Relaxed structures from a DFT study of these cases:
- rutile TiO2 with 1 Te for Ti in 16 formula units; stress-free
- anatase TiO2 with 1 Te for Ti in 16 formula units; stress-free
- α-PbO2-type TiO2 with 1 Te for Ti in 16 formula units; stress-free
- brookite TiO2 with 1 Te for Ti in 16 formula units; stress-free

They can include metastable forms, forms that only their symmetry keeps from distorting, and reference structures, such as a clean host or a free molecule. Many lattices were held, and may come from another functional. Learned potentials proposed many of the starting structures, and made any amorphous part.

A crystal, started in the rutile structure (Ti15TeO32), relaxed in PBEsol with the lattice free:
{"group": "Cm", "cell": {"a": 11.88, "b": 13.061, "c": 8.816, "beta": 132.31}, "sites": [["O", "2a", 0.0974, 0, 0.2008], ["O", "2a", 0.1105, 0.5, 0.2026], ["O", "2a", 0.1333, 0, 0.7996], ["O", "2a", 0.1564, 0.5, 0.8063], ["O", "2a", 0.3421, 0, 0.202], ["O", "2a", 0.3536, 0.5, 0.2002], ["O", "2a", 0.4007, 0.5, 0.8061], ["O", "2a", 0.4163, 0, 0.7984], ["O", "4b", 0.1004, 0.2514, 0.7], ["O", "4b", 0.1238, 0.4024, 0.4971], ["O", "4b", 0.1279, 0.3473, 0.0061], ["O", "4b", 0.1291, 0.1528, 0.0062], ["O", "4b", 0.1317, 0.097, 0.5134], ["O", "4b", 0.1547, 0.2475, 0.3104], ["O", "4b", 0.351, 0.2514, 0.7], ["O", "4b", 0.3743, 0.4019, 0.5], ["O", "4b", 0.3766, 0.0983, 0.5008], ["O", "4b", 0.3769, 0.3498, 0.0028], ["O", "4b", 0.3792, 0.1599, 0.0078], ["O", "4b", 0.406, 0.2525, 0.3104], ["Te", "2a", 0.3754, 0, 0.0007], ["Ti", "2a", 0.1221, 0, 0.0036], ["Ti", "2a", 0.1305, 0.5, 0.0032], ["Ti", "2a", 0.243, 0, 0.4982], ["Ti", "2a", 0.2483, 0.5, 0.5086], ["Ti", "2a", 0.376, 0.5, 0.0038], ["Ti", "2a", 0.4922, 0.5, 0.499], ["Ti", "2a", 0.4969, 0, 0.5075], ["Ti", "4b", 0.1208, 0.2501, 0.5], ["Ti", "4b", 0.2467, 0.2542, 0.9974], ["Ti", "4b", 0.37, 0.2499, 0.4985], ["Ti", "4b", 0.4993, 0.2545, 0.9975]]}

A crystal, started in the rutile structure (Ti15TeO32), relaxed in r2SCAN+rVV10 with the lattice free:
{"group": "Fmm2", "cell": {"a": 11.926, "b": 13.023, "c": 13.008}, "sites": [["O", "8c", 0, 0.0963, 0.1324], ["O", "8c", 0, 0.098, 0.6236], ["O", "8c", 0, 0.1503, 0.875], ["O", "8c", 0, 0.1593, 0.3804], ["O", "8d", 0.1213, 0, 0.9741], ["O", "8d", 0.1222, 0, 0.7767], ["O", "8d", 0.1274, 0, 0.4723], ["O", "8d", 0.1482, 0, 0.271], ["O", "16e", 0.1236, 0.2467, 0.0301], ["O", "16e", 0.1261, 0.2494, 0.725], ["O", "16e", 0.2474, 0.0981, 0.6215], ["O", "16e", 0.2496, 0.1526, 0.379], ["Te", "4a", 0, 0, 0.3726], ["Ti", "4a", 0, 0, 0.8763], ["Ti", "8b", 0.25, 0.25, 0.1238], ["Ti", "8c", 0, 0.2492, 0.6253], ["Ti", "8d", 0.1255, 0, 0.1233], ["Ti", "8d", 0.1255, 0, 0.6279], ["Ti", "8d", 0.2458, 0, 0.8752], ["Ti", "16e", 0.1262, 0.2459, 0.8743]]}

A crystal, started in the rutile structure (Ti15TeO32), relaxed in LDA with the lattice free:
{"group": "Fmm2", "cell": {"a": 11.791, "b": 12.942, "c": 12.919}, "sites": [["O", "8c", 0, 0.0971, 0.1307], ["O", "8c", 0, 0.0976, 0.6221], ["O", "8c", 0, 0.1498, 0.8754], ["O", "8c", 0, 0.1599, 0.377], ["O", "8d", 0.1217, 0, 0.9743], ["O", "8d", 0.1222, 0, 0.7767], ["O", "8d", 0.1349, 0, 0.4755], ["O", "8d", 0.1406, 0, 0.2736], ["O", "16e", 0.1244, 0.2476, 0.0285], ["O", "16e", 0.1252, 0.2483, 0.7238], ["O", "16e", 0.2491, 0.1524, 0.3767], ["O", "16e", 0.2493, 0.0982, 0.6245], ["Te", "4a", 0, 0, 0.374], ["Ti", "4a", 0, 0, 0.8753], ["Ti", "8b", 0.25, 0.25, 0.1252], ["Ti", "8c", 0, 0.2498, 0.6258], ["Ti", "8d", 0.1255, 0, 0.6274], ["Ti", "8d", 0.1256, 0, 0.1234], ["Ti", "8d", 0.2451, 0, 0.8758], ["Ti", "16e", 0.1263, 0.2457, 0.8755]]}

A crystal, started in the columbite structure (Ti15TeO32), relaxed in PBEsol with the lattice free:
{"group": "C2", "cell": {"a": 9.154, "b": 11.032, "c": 9.833, "beta": 90.44}, "sites": [["O", "4c", 0.111, 0.9443, 0.6667], ["O", "4c", 0.1129, 0.061, 0.9129], ["O", "4c", 0.1136, 0.9433, 0.1647], ["O", "4c", 0.1136, 0.5613, 0.9206], ["O", "4c", 0.1149, 0.5625, 0.4123], ["O", "4c", 0.115, 0.4415, 0.1639], ["O", "4c", 0.1151, 0.0608, 0.4164], ["O", "4c", 0.1209, 0.4484, 0.6797], ["O", "4c", 0.1284, 0.6916, 0.6681], ["O", "4c", 0.1328, 0.1955, 0.66], ["O", "4c", 0.1329, 0.8093, 0.9189], ["O", "4c", 0.1359, 0.3098, 0.9159], ["O", "4c", 0.1359, 0.8129, 0.4151], ["O", "4c", 0.1373, 0.1907, 0.1631], ["O", "4c", 0.1389, 0.6928, 0.165], ["O", "4c", 0.1525, 0.3027, 0.4031], ["Te", "2b", 0, 0.4212, 0.5], ["Ti", "2a", 0, 0.4108, 0], ["Ti", "2a", 0, 0.9147, 0], ["Ti", "2b", 0, 0.9146, 0.5], ["Ti", "4c", 0.0003, 0.0922, 0.2527], ["Ti", "4c", 0.0019, 0.5913, 0.7593], ["Ti", "4c", 0.2437, 0.8409, 0.7558], ["Ti", "4c", 0.2448, 0.8375, 0.2478], ["Ti", "4c", 0.246, 0.1633, 0.9993], ["Ti", "4c", 0.2491, 0.1687, 0.4944]]}

A crystal, started in the columbite structure (Ti15TeO32), loosely relaxed in r2SCAN+rVV10 with the lattice free:
{"group": "C2", "cell": {"a": 9.157, "b": 11.025, "c": 9.846, "beta": 90.5}, "sites": [["O", "4c", 0.111, 0.9449, 0.6666], ["O", "4c", 0.1134, 0.0605, 0.9126], ["O", "4c", 0.1139, 0.5608, 0.9203], ["O", "4c", 0.114, 0.9435, 0.1646], ["O", "4c", 0.1144, 0.5606, 0.4137], ["O", "4c", 0.1152, 0.4418, 0.1636], ["O", "4c", 0.1154, 0.0607, 0.4161], ["O", "4c", 0.1213, 0.4492, 0.6783], ["O", "4c", 0.1268, 0.6919, 0.6683], ["O", "4c", 0.1324, 0.8087, 0.9191], ["O", "4c", 0.1327, 0.1959, 0.6594], ["O", "4c", 0.1354, 0.3094, 0.9151], ["O", "4c", 0.1357, 0.8125, 0.4152], ["O", "4c", 0.1371, 0.1909, 0.1624], ["O", "4c", 0.1389, 0.6929, 0.1654], ["O", "4c", 0.1538, 0.3021, 0.4015], ["Te", "2b", 0, 0.4232, 0.5], ["Ti", "2a", 0, 0.4104, 0], ["Ti", "2a", 0, 0.9144, 0], ["Ti", "2b", 0, 0.9147, 0.5], ["Ti", "4c", 0.0002, 0.0926, 0.2527], ["Ti", "4c", 0.0017, 0.5912, 0.7597], ["Ti", "4c", 0.2431, 0.841, 0.756], ["Ti", "4c", 0.2451, 0.838, 0.2481], ["Ti", "4c", 0.2461, 0.1631, 0.9992], ["Ti", "4c", 0.2487, 0.1696, 0.4934]]}

A crystal, started in the columbite structure (Ti15TeO32), loosely relaxed in LDA with the lattice free:
{"group": "C2", "cell": {"a": 9.08, "b": 10.923, "c": 9.763, "beta": 90.47}, "sites": [["O", "4c", 0.1109, 0.9446, 0.6669], ["O", "4c", 0.1127, 0.0609, 0.9129], ["O", "4c", 0.1134, 0.9439, 0.1651], ["O", "4c", 0.1136, 0.5609, 0.9208], ["O", "4c", 0.1149, 0.5625, 0.4119], ["O", "4c", 0.115, 0.4419, 0.1641], ["O", "4c", 0.1152, 0.0604, 0.4168], ["O", "4c", 0.1207, 0.4486, 0.6798], ["O", "4c", 0.1286, 0.6922, 0.6679], ["O", "4c", 0.1327, 0.1962, 0.6599], ["O", "4c", 0.133, 0.8091, 0.9192], ["O", "4c", 0.136, 0.3097, 0.9158], ["O", "4c", 0.1361, 0.8126, 0.4153], ["O", "4c", 0.1376, 0.1912, 0.1634], ["O", "4c", 0.1388, 0.6929, 0.165], ["O", "4c", 0.1517, 0.3027, 0.4032], ["Te", "2b", 0, 0.419, 0.5], ["Ti", "2a", 0, 0.4115, 0], ["Ti", "2a", 0, 0.9161, 0], ["Ti", "2b", 0, 0.9153, 0.5], ["Ti", "4c", 0.0009, 0.0918, 0.2529], ["Ti", "4c", 0.0019, 0.5906, 0.759], ["Ti", "4c", 0.2433, 0.8403, 0.7561], ["Ti", "4c", 0.2449, 0.8367, 0.2478], ["Ti", "4c", 0.2464, 0.1638, 0.9992], ["Ti", "4c", 0.2496, 0.6686, 0.5048]]}

A crystal, started in the brookite structure (32 O, 1 Te and 15 Ti atoms), relaxed in PBEsol with the lattice free:
48
Lattice="-0.0012 5.4456 5.1637 0.0096 5.4727 -5.1925 -9.2328 -0.0072 0.0097" pbc="T T T"
Ti -1.185 4.941 -4.395
O -9.164 6.265 -4.162
O -4.49 6.344 -3.525
Ti -5.844 5.06 -3.375
O -6.855 3.491 -2.722
O -2.124 4.901 -2.722
O -2.48 7.619 -2.73
O -7.099 6.104 -2.331
Ti -1.199 3.272 -1.856
Ti -3.402 6.047 -1.846
Ti -1.204 8.778 -1.845
O -4.718 4.705 -1.709
O -9.116 1.971 -1.573
O -9.177 7.395 -1.587
O -4.391 1.886 -0.871
O -0.088 4.666 -0.927
O -4.521 7.395 -0.915
Te -5.821 3.332 -0.657
Ti -8.098 6.04 -0.688
Ti -5.824 8.717 -0.69
O -2.105 3.342 -0.154
O -2.514 6.058 -0.152
O -2.143 8.798 -0.184
O -2.463 0.597 -0.133
O -6.712 10.366 0.109
O -7.139 7.631 0.157
O -6.763 4.969 0.31
O -7.15 2.016 0.393
Ti -3.34 2.169 0.745
Ti -1.185 4.945 0.732
Ti -3.443 7.707 0.734
O -4.703 9.052 0.927
O -4.702 3.582 0.961
O -9.157 6.27 0.968
O -0.19 8.968 1.641
O -0.114 3.554 1.686
O -4.522 6.318 1.696
Ti -8.04 7.694 1.881
Ti -8.063 2.236 1.996
Ti -5.82 5.028 2.01
O -2.107 4.874 2.43
O -2.488 7.602 2.413
O -6.764 3.385 2.828
O -7.088 6.165 2.849
Ti -3.402 5.992 3.32
O -4.689 4.649 3.541
O -0.111 4.656 4.273
Ti -8.115 6.015 4.534

A crystal, started in the brookite structure (32 O, 1 Te and 15 Ti atoms), loosely relaxed in r2SCAN+rVV10 with the lattice free:
48
Lattice="-0.0023 5.4442 5.1753 0.0065 5.4692 -5.2019 -9.2254 -0.0036 0.0079" pbc="T T T"
Ti -1.187 4.932 -4.402
O -9.165 6.273 -4.175
O -4.49 6.346 -3.519
Ti -5.852 5.052 -3.391
O -6.865 3.509 -2.769
O -2.13 4.896 -2.726
O -2.479 7.613 -2.735
O -7.092 6.109 -2.33
Ti -1.203 3.275 -1.853
Ti -3.408 6.039 -1.843
Ti -1.201 8.772 -1.844
O -4.716 4.685 -1.703
O -9.105 1.979 -1.575
O -9.178 7.388 -1.593
O -4.4 1.885 -0.867
O -0.088 4.658 -0.922
O -4.524 7.385 -0.91
Te -5.798 3.323 -0.653
Ti -8.086 6.036 -0.688
Ti -5.821 8.716 -0.697
O -2.112 3.346 -0.151
O -2.512 6.063 -0.151
O -2.148 8.804 -0.184
O -2.462 0.607 -0.133
O -7.135 7.625 0.149
O -6.708 10.364 0.099
O -6.759 4.965 0.314
O -7.121 2.001 0.417
Ti -1.186 4.944 0.738
Ti -3.442 7.704 0.738
Ti -3.329 2.153 0.753
O -4.709 3.585 0.942
O -4.696 9.058 0.922
O -9.156 6.276 0.966
O -0.199 8.97 1.649
O -0.112 3.558 1.695
O -4.525 6.324 1.705
Ti -8.036 7.701 1.877
Ti -8.056 2.232 1.998
Ti -5.83 5.03 2.01
O -2.111 4.872 2.436
O -2.487 7.598 2.422
O -6.762 3.396 2.832
O -7.08 6.178 2.854
Ti -3.403 5.989 3.321
O -4.681 4.642 3.538
O -0.105 4.654 4.287
Ti -8.108 6.027 4.543

A crystal, started in the brookite structure (32 O, 1 Te and 15 Ti atoms), loosely relaxed in LDA with the lattice free:
48
Lattice="-0.0016 5.398 5.1221 0.0107 5.4267 -5.1526 -9.1563 -0.0077 0.0111" pbc="T T T"
Ti -1.18 4.895 -4.361
O -9.087 6.216 -4.126
O -4.451 6.294 -3.502
Ti -5.79 5.011 -3.356
O -6.792 3.46 -2.699
O -2.104 4.86 -2.698
O -2.459 7.555 -2.706
O -7.037 6.05 -2.312
Ti -1.186 3.258 -1.84
Ti -3.378 6.002 -1.83
Ti -1.194 8.71 -1.828
O -4.677 4.663 -1.699
O -9.035 1.958 -1.554
O -9.101 7.332 -1.572
O -4.359 1.872 -0.869
O -0.088 4.627 -0.922
O -4.482 7.329 -0.91
Te -5.783 3.296 -0.667
Ti -8.023 5.997 -0.682
Ti -5.773 8.65 -0.692
O -2.091 3.318 -0.152
O -2.126 8.724 -0.179
O -2.444 0.595 -0.129
O -2.492 6.009 -0.146
O -6.659 10.27 0.1
O -7.08 7.568 0.154
O -6.712 4.931 0.309
O -7.077 1.985 0.391
Ti -3.317 2.157 0.746
Ti -1.174 4.896 0.726
Ti -3.414 7.63 0.734
O -4.664 8.976 0.922
O -4.667 3.554 0.955
O -9.08 6.218 0.968
O -0.186 8.891 1.624
O -0.115 3.522 1.667
O -4.483 6.262 1.68
Ti -7.978 7.615 1.863
Ti -8.003 2.201 1.978
Ti -5.77 4.969 1.989
O -2.091 4.832 2.411
O -2.465 7.536 2.398
O -6.71 3.355 2.799
O -7.025 6.113 2.829
Ti -3.371 5.945 3.295
O -4.649 4.604 3.519
O -0.113 4.615 4.236
Ti -8.046 5.966 4.493
